Relaxed structures: P63/mmc V2AlC(0001) on Pm-3m LaZn(110)

11 cells of V2AlC(0001) on 4 of LaZn(110), with [5-4-10] along [001]; the film is strained by +3.2% and −3.2% in the plane and +0.1% along its normal. The learned potential PET-MAD placed the film on the substrate, for up to three pairs of terminations. DFT then relaxed up to 6 Å on each side of the interface, with the rest of the substrate held and the rest of the film rigid, and the same atoms of each slab alone.

The interface (22 Al, 22 C, 20 La, 44 V and 20 Zn atoms), relaxed in r2SCAN+rVV10:
128
Lattice="7.4728 0 0 0 10.5681 0 0 0 38.4" pbc="T T F"
La 3.735 5.269 7.191
La 7.472 5.269 7.191
La 3.735 10.553 7.191
La 7.472 10.553 7.191
Zn 1.872 2.626 7.322
Zn 5.609 2.626 7.322
Zn 1.872 7.91 7.322
Zn 5.609 7.91 7.322
Zn 1.873 0.005 9.7
Zn 5.61 0.005 9.7
Zn 1.873 5.289 9.7
Zn 5.61 5.289 9.7
La 0.002 2.642 9.873
La 3.738 2.642 9.873
La 0.002 7.926 9.873
La 3.738 7.926 9.873
La 0 0 12.426
La 3.736 0 12.426
Zn 1.868 2.642 12.426
Zn 5.605 2.642 12.426
La 0 5.284 12.426
La 3.736 5.284 12.426
Zn 1.868 7.926 12.426
Zn 5.605 7.926 12.426
Zn 5.589 10.534 14.945
Zn 1.893 0.013 14.958
Zn 1.923 5.284 14.97
Zn 5.54 5.282 15.032
La 7.421 2.637 15.127
La 0.01 7.887 15.077
La 3.716 2.639 15.224
La 3.699 7.957 15.184
La 0.052 4.905 17.542
La 0.109 0.228 17.613
La 3.696 5.707 17.677
La 3.91 10.549 17.767
Zn 1.455 7.927 18.006
Zn 2.208 2.676 18.095
Zn 5.201 2.918 18.055
Zn 6.27 7.785 18.055
V 1.688 1.17 20.236
V 6.441 2.149 20.232
V 3.704 3.13 20.219
V 1.002 4.06 20.242
V 5.729 5.032 20.213
V 0.312 6.955 20.225
V 4.395 0.231 20.287
V 2.975 6.02 20.278
V 5.02 7.94 20.266
V 2.36 8.891 20.25
V 7.073 9.827 20.268
C 3.269 1.515 21.346
C 0.562 2.46 21.331
C 5.309 3.424 21.331
C 2.588 4.385 21.348
C 7.334 5.351 21.325
C 4.615 6.31 21.337
C 6.648 8.216 21.344
C 1.221 10.149 21.345
C 5.997 0.559 21.362
C 1.89 7.293 21.365
C 3.933 9.204 21.39
V 0.119 0.87 22.484
V 4.864 1.835 22.482
V 2.147 2.783 22.477
V 6.902 3.751 22.467
V 4.189 4.702 22.47
V 1.452 5.665 22.479
V 6.216 6.618 22.473
V 3.498 7.583 22.496
V 0.775 8.552 22.485
V 5.546 9.51 22.495
V 2.819 10.468 22.498
Al 4.459 0.212 24.634
Al 1.742 1.173 24.634
Al 6.497 2.134 24.634
Al 3.78 3.094 24.634
Al 1.062 4.055 24.634
Al 5.818 5.016 24.634
Al 3.1 5.977 24.634
Al 0.383 6.937 24.634
Al 5.138 7.898 24.634
Al 2.421 8.859 24.634
Al 7.176 9.819 24.634
V 0.132 0.862 26.783
V 4.888 1.822 26.783
V 2.17 2.783 26.783
V 6.926 3.744 26.783
V 4.208 4.705 26.783
V 1.491 5.665 26.783
V 6.246 6.626 26.783
V 3.529 7.587 26.783
V 0.812 8.547 26.783
V 5.567 9.508 26.783
V 2.85 10.469 26.783
C 6.011 0.542 27.916
C 3.294 1.503 27.916
C 0.576 2.463 27.916
C 5.332 3.424 27.916
C 2.614 4.385 27.916
C 7.37 5.346 27.916
C 4.652 6.306 27.916
C 1.935 7.267 27.916
C 6.69 8.228 27.916
C 3.973 9.188 27.916
C 1.256 10.149 27.916
V 4.419 0.221 29.037
V 1.701 1.182 29.037
V 6.457 2.143 29.037
V 3.739 3.103 29.037
V 1.022 4.064 29.037
V 5.777 5.025 29.037
V 3.06 5.986 29.037
V 0.342 6.946 29.037
V 5.098 7.907 29.037
V 2.381 8.868 29.037
V 7.136 9.829 29.037
Al 0.1 0.873 31.241
Al 4.856 1.833 31.241
Al 2.138 2.794 31.241
Al 6.894 3.755 31.241
Al 4.176 4.716 31.241
Al 1.459 5.676 31.241
Al 6.214 6.637 31.241
Al 3.497 7.598 31.241
Al 0.779 8.559 31.241
Al 5.535 9.519 31.241
Al 2.818 10.48 31.241

The strained slab of P63/mmc V2AlC(0001) alone (22 Al, 22 C and 44 V atoms), relaxed in r2SCAN+rVV10:
88
Lattice="7.4728 0 0 0 10.5681 0 0 0 24" pbc="T T F"
V 4.393 0.277 6.519
V 1.676 1.236 6.519
V 6.431 2.198 6.519
V 3.713 3.159 6.519
V 0.996 4.118 6.519
V 5.752 5.079 6.518
V 3.035 6.041 6.519
V 0.316 7.002 6.519
V 5.071 7.961 6.519
V 2.355 8.922 6.518
V 7.111 9.883 6.519
C 5.995 0.588 7.562
C 3.278 1.549 7.562
C 0.561 2.509 7.562
C 5.316 3.47 7.562
C 2.598 4.432 7.561
C 7.354 5.392 7.562
C 4.637 6.352 7.562
C 1.919 7.313 7.562
C 6.674 8.274 7.562
C 3.957 9.235 7.561
C 1.24 10.195 7.562
V 0.116 0.901 8.716
V 4.871 1.862 8.716
V 2.154 2.823 8.716
V 6.909 3.784 8.716
V 4.192 4.745 8.716
V 1.475 5.705 8.716
V 6.23 6.666 8.716
V 3.513 7.627 8.716
V 0.796 8.587 8.716
V 5.551 9.548 8.716
V 2.834 10.509 8.716
Al 4.461 0.257 10.875
Al 1.744 1.218 10.875
Al 6.499 2.179 10.875
Al 3.782 3.14 10.875
Al 1.064 4.1 10.875
Al 5.82 5.061 10.875
Al 3.102 6.022 10.875
Al 0.385 6.983 10.875
Al 5.14 7.943 10.875
Al 2.423 8.904 10.875
Al 7.178 9.865 10.875
V 0.134 0.907 13.024
V 4.89 1.868 13.024
V 2.172 2.828 13.024
V 6.928 3.789 13.024
V 4.21 4.75 13.024
V 1.493 5.711 13.024
V 6.248 6.671 13.024
V 3.531 7.632 13.024
V 0.814 8.593 13.024
V 5.569 9.553 13.024
V 2.852 10.514 13.024
C 6.013 0.587 14.157
C 3.296 1.548 14.157
C 0.578 2.509 14.157
C 5.334 3.469 14.157
C 2.616 4.43 14.157
C 7.372 5.391 14.157
C 4.654 6.352 14.157
C 1.937 7.312 14.157
C 6.692 8.273 14.157
C 3.975 9.234 14.157
C 1.257 10.194 14.157
V 4.421 0.267 15.278
V 1.703 1.227 15.278
V 6.459 2.188 15.278
V 3.741 3.149 15.278
V 1.024 4.109 15.278
V 5.779 5.07 15.278
V 3.062 6.031 15.278
V 0.344 6.992 15.278
V 5.1 7.952 15.278
V 2.383 8.913 15.278
V 7.138 9.874 15.278
Al 0.102 0.918 17.482
Al 4.858 1.879 17.482
Al 2.14 2.839 17.482
Al 6.896 3.8 17.482
Al 4.178 4.761 17.482
Al 1.461 5.722 17.482
Al 6.216 6.682 17.482
Al 3.499 7.643 17.482
Al 0.781 8.604 17.482
Al 5.537 9.565 17.482
Al 2.82 10.525 17.482

The interface (22 Al, 22 C, 20 La, 44 V and 20 Zn atoms), relaxed in r2SCAN+rVV10:
128
Lattice="7.4728 0 0 0 10.5681 0 0 0 38.4" pbc="T T F"
La 3.735 5.269 7.214
La 7.472 5.269 7.214
La 3.735 10.553 7.214
La 7.472 10.553 7.214
Zn 1.872 2.626 7.346
Zn 5.609 2.626 7.346
Zn 1.872 7.91 7.346
Zn 5.609 7.91 7.346
Zn 1.873 0.005 9.723
Zn 5.61 0.005 9.723
Zn 1.873 5.289 9.723
Zn 5.61 5.289 9.723
La 0.002 2.642 9.897
La 3.738 2.642 9.897
La 0.002 7.926 9.897
La 3.738 7.926 9.897
La 0 0 12.449
La 3.736 0 12.449
Zn 1.868 2.642 12.449
Zn 5.605 2.642 12.449
La 0 5.284 12.449
La 3.736 5.284 12.449
Zn 1.868 7.926 12.449
Zn 5.605 7.926 12.449
Zn 1.841 5.257 15.008
Zn 5.636 5.283 14.989
Zn 1.905 10.534 15.027
Zn 5.587 10.552 15.025
La 3.725 2.642 15.105
La 7.459 7.931 15.077
La 7.47 2.598 15.206
La 3.74 7.915 15.18
La 3.763 0.573 17.603
La 0.037 10.035 17.629
La 3.735 4.93 17.673
La 0.099 5.457 17.713
Zn 2.498 7.955 18.094
Zn 5.101 8.047 18.113
Zn 1.315 2.445 18.172
Zn 6.091 2.667 18.209
Al 5.563 1.253 20.326
Al 2.873 2.437 20.299
Al 0.926 0.486 20.419
Al 0.117 3.289 20.392
Al 5.005 4.17 20.416
Al 2.062 5.239 20.388
Al 4.107 7.03 20.38
Al 1.306 8.059 20.384
Al 6.162 9.012 20.386
Al 3.451 9.791 20.385
Al 6.781 6.239 20.533
V 6.627 0.068 22.529
V 3.89 1.024 22.48
V 1.2 2.021 22.53
V 5.948 2.936 22.533
V 3.229 3.926 22.523
V 4.588 8.695 22.54
V 0.495 4.886 22.561
V 5.248 5.835 22.581
V 2.529 6.81 22.55
V 7.292 7.768 22.583
V 1.86 9.678 22.55
C 2.303 0.725 23.645
C 4.335 2.63 23.633
C 5.014 10.328 23.633
C 7.066 1.676 23.65
C 1.626 3.611 23.662
C 6.37 4.552 23.674
C 3.643 5.525 23.674
C 0.934 6.487 23.687
C 5.691 7.441 23.692
C 2.978 8.41 23.67
C 0.258 9.377 23.677
V 0.704 0.415 24.788
V 5.45 1.361 24.772
V 2.745 2.324 24.781
V 0.021 3.281 24.791
V 4.766 4.236 24.794
V 2.056 5.207 24.801
V 6.809 6.161 24.812
V 4.085 7.132 24.803
V 1.38 8.098 24.805
V 6.129 9.061 24.797
V 3.42 10.024 24.782
Al 6.537 0.098 26.939
Al 3.82 1.058 26.939
Al 1.102 2.019 26.939
Al 5.858 2.98 26.939
Al 3.14 3.94 26.939
Al 0.423 4.901 26.939
Al 5.178 5.862 26.939
Al 2.461 6.823 26.939
Al 7.216 7.784 26.939
Al 4.499 8.744 26.939
Al 1.782 9.705 26.939
V 0.678 0.411 29.098
V 5.434 1.372 29.098
V 2.716 2.332 29.098
V 7.472 3.293 29.098
V 4.754 4.254 29.098
V 2.037 5.215 29.098
V 6.792 6.175 29.098
V 4.075 7.136 29.098
V 1.358 8.097 29.098
V 6.113 9.057 29.098
V 3.396 10.018 29.098
C 2.27 0.731 30.233
C 7.025 1.691 30.233
C 4.308 2.652 30.233
C 1.59 3.613 30.233
C 6.346 4.574 30.233
C 3.628 5.534 30.233
C 0.911 6.495 30.233
C 5.666 7.456 30.233
C 2.949 8.417 30.233
C 0.232 9.377 30.233
C 4.987 10.338 30.233
V 6.582 0.086 31.298
V 3.864 1.046 31.298
V 1.147 2.007 31.298
V 5.902 2.968 31.298
V 3.185 3.929 31.298
V 0.468 4.889 31.298
V 5.223 5.85 31.298
V 2.506 6.811 31.298
V 7.261 7.772 31.298
V 4.544 8.732 31.298
V 1.826 9.693 31.298

The strained slab of P63/mmc V2AlC(0001) alone (22 Al, 22 C and 44 V atoms), relaxed in r2SCAN+rVV10:
88
Lattice="7.4728 0 0 0 10.5681 0 0 0 24" pbc="T T F"
Al 0.861 0.397 6.572
Al 5.616 1.357 6.572
Al 2.899 2.318 6.572
Al 0.181 3.279 6.572
Al 4.937 4.24 6.572
Al 2.219 5.2 6.572
Al 6.975 6.161 6.572
Al 4.257 7.122 6.572
Al 1.54 8.083 6.572
Al 6.295 9.043 6.572
Al 3.578 10.004 6.572
V 6.726 0.072 8.725
V 4.009 1.033 8.725
V 1.291 1.994 8.725
V 6.047 2.955 8.725
V 3.329 3.916 8.725
V 0.612 4.876 8.725
V 5.367 5.837 8.725
V 2.65 6.798 8.725
V 7.405 7.758 8.725
V 4.688 8.719 8.725
V 1.971 9.68 8.725
C 2.404 0.724 9.852
C 7.159 1.684 9.852
C 4.442 2.645 9.852
C 1.725 3.606 9.852
C 6.48 4.567 9.852
C 3.763 5.527 9.852
C 1.045 6.488 9.852
C 5.801 7.449 9.852
C 3.083 8.41 9.852
C 0.366 9.37 9.852
C 5.121 10.331 9.852
V 0.802 0.411 10.98
V 5.557 1.372 10.98
V 2.84 2.333 10.98
V 0.122 3.293 10.98
V 4.878 4.254 10.98
V 2.16 5.215 10.98
V 6.916 6.176 10.98
V 4.198 7.136 10.98
V 1.481 8.097 10.98
V 6.237 9.058 10.98
V 3.519 10.019 10.98
Al 6.647 0.099 13.124
Al 3.929 1.06 13.124
Al 1.212 2.02 13.124
Al 5.967 2.981 13.124
Al 3.25 3.942 13.124
Al 0.532 4.902 13.124
Al 5.288 5.863 13.124
Al 2.571 6.824 13.124
Al 7.326 7.785 13.124
Al 4.609 8.745 13.124
Al 1.891 9.706 13.124
V 0.788 0.412 15.282
V 5.543 1.373 15.282
V 2.826 2.333 15.282
V 0.108 3.294 15.282
V 4.864 4.255 15.282
V 2.146 5.216 15.282
V 6.902 6.176 15.282
V 4.184 7.137 15.282
V 1.467 8.098 15.282
V 6.222 9.059 15.282
V 3.505 10.019 15.282
C 2.379 0.732 16.417
C 7.134 1.693 16.417
C 4.417 2.653 16.417
C 1.7 3.614 16.417
C 6.455 4.575 16.417
C 3.738 5.536 16.417
C 1.02 6.496 16.417
C 5.776 7.457 16.417
C 3.058 8.418 16.417
C 0.341 9.379 16.417
C 5.096 10.339 16.417
V 6.691 0.087 17.482
V 3.974 1.048 17.482
V 1.256 2.008 17.482
V 6.012 2.969 17.482
V 3.294 3.93 17.482
V 0.577 4.891 17.482
V 5.332 5.851 17.482
V 2.615 6.812 17.482
V 7.37 7.773 17.482
V 4.653 8.733 17.482
V 1.936 9.694 17.482
